Relaxed crystal structures

Li2BiS3 (P-1), relaxed in r2SCAN:
{"group": "P-1", "cell": {"a": 5.88, "b": 6.78, "c": 7.365, "alpha": 78.26, "beta": 69.19, "gamma": 73.48}, "sites": [["Li", "2i", 0.1006, 0.115, 0.2956], ["Li", "2i", 0.2353, 0.6963, 0.0369], ["Bi", "2i", 0.3246, 0.2766, 0.5912], ["S", "2i", 0.1165, 0.7427, 0.3785], ["S", "2i", 0.1542, 0.3731, -0.002], ["S", "2i", 0.4467, 0.9002, 0.7521]]}

Li2BiSe3 (P-1), relaxed in r2SCAN:
{"group": "P-1", "cell": {"a": 6.116, "b": 7.151, "c": 7.666, "alpha": 78.31, "beta": 69.61, "gamma": 73.12}, "sites": [["Li", "2i", 0.0961, 0.1106, 0.2966], ["Li", "2i", 0.2282, 0.6942, 0.0389], ["Bi", "2i", 0.32, 0.2763, 0.5878], ["Se", "2i", 0.1282, 0.7356, 0.3827], ["Se", "2i", 0.1712, 0.3632, -0.0048], ["Se", "2i", 0.4428, 0.9019, 0.7555]]}

Li2SbSe3 (P-1), relaxed in r2SCAN:
{"group": "P-1", "cell": {"a": 6.255, "b": 6.908, "c": 7.849, "alpha": 78.99, "beta": 68.03, "gamma": 72.92}, "sites": [["Li", "2i", 0.0898, 0.1243, 0.3096], ["Li", "2i", 0.222, 0.705, 0.0233], ["Sb", "2i", 0.3156, 0.2691, 0.6008], ["Se", "2i", 0.1056, 0.7444, 0.3622], ["Se", "2i", 0.1648, 0.3554, -0.0041], ["Se", "2i", 0.4631, 0.9003, 0.7414]]}

Li2BiTe3 (P-1), relaxed in r2SCAN:
{"group": "P-1", "cell": {"a": 6.405, "b": 7.785, "c": 8.173, "alpha": 79, "beta": 71.1, "gamma": 73.07}, "sites": [["Li", "2i", 0.0231, 0.1075, 0.2921], ["Li", "2i", 0.2486, 0.6778, 0.0498], ["Bi", "2i", 0.3133, 0.2747, 0.5879], ["Te", "2i", 0.1533, 0.7204, 0.396], ["Te", "2i", 0.1873, 0.351, -0.0037], ["Te", "2i", 0.4223, 0.8993, 0.754]]}

Li2SbS3 (P-1), relaxed in r2SCAN:
{"group": "P-1", "cell": {"a": 6.099, "b": 6.508, "c": 7.553, "alpha": 78.88, "beta": 67, "gamma": 72.86}, "sites": [["Li", "2i", 0.0972, 0.1308, 0.3104], ["Li", "2i", 0.2258, 0.7078, 0.018], ["Sb", "2i", 0.3168, 0.2697, 0.6045], ["S", "2i", 0.0897, 0.7538, 0.3554], ["S", "2i", 0.1454, 0.3631, -0.0004], ["S", "2i", 0.4689, 0.8992, 0.7371]]}

Li2YS3 (P-1), relaxed in r2SCAN:
{"group": "P-1", "cell": {"a": 5.415, "b": 7.079, "c": 6.975, "alpha": 78.91, "beta": 70.45, "gamma": 71.56}, "sites": [["Li", "2i", 0.0712, 0.1046, 0.2581], ["Li", "2i", 0.2759, 0.6749, 0.0489], ["Y", "2i", 0.3364, 0.278, 0.5682], ["S", "2i", 0.1798, 0.6902, 0.4208], ["S", "2i", 0.1714, 0.3744, -0.02], ["S", "2i", 0.3846, 0.9133, 0.7665]]}
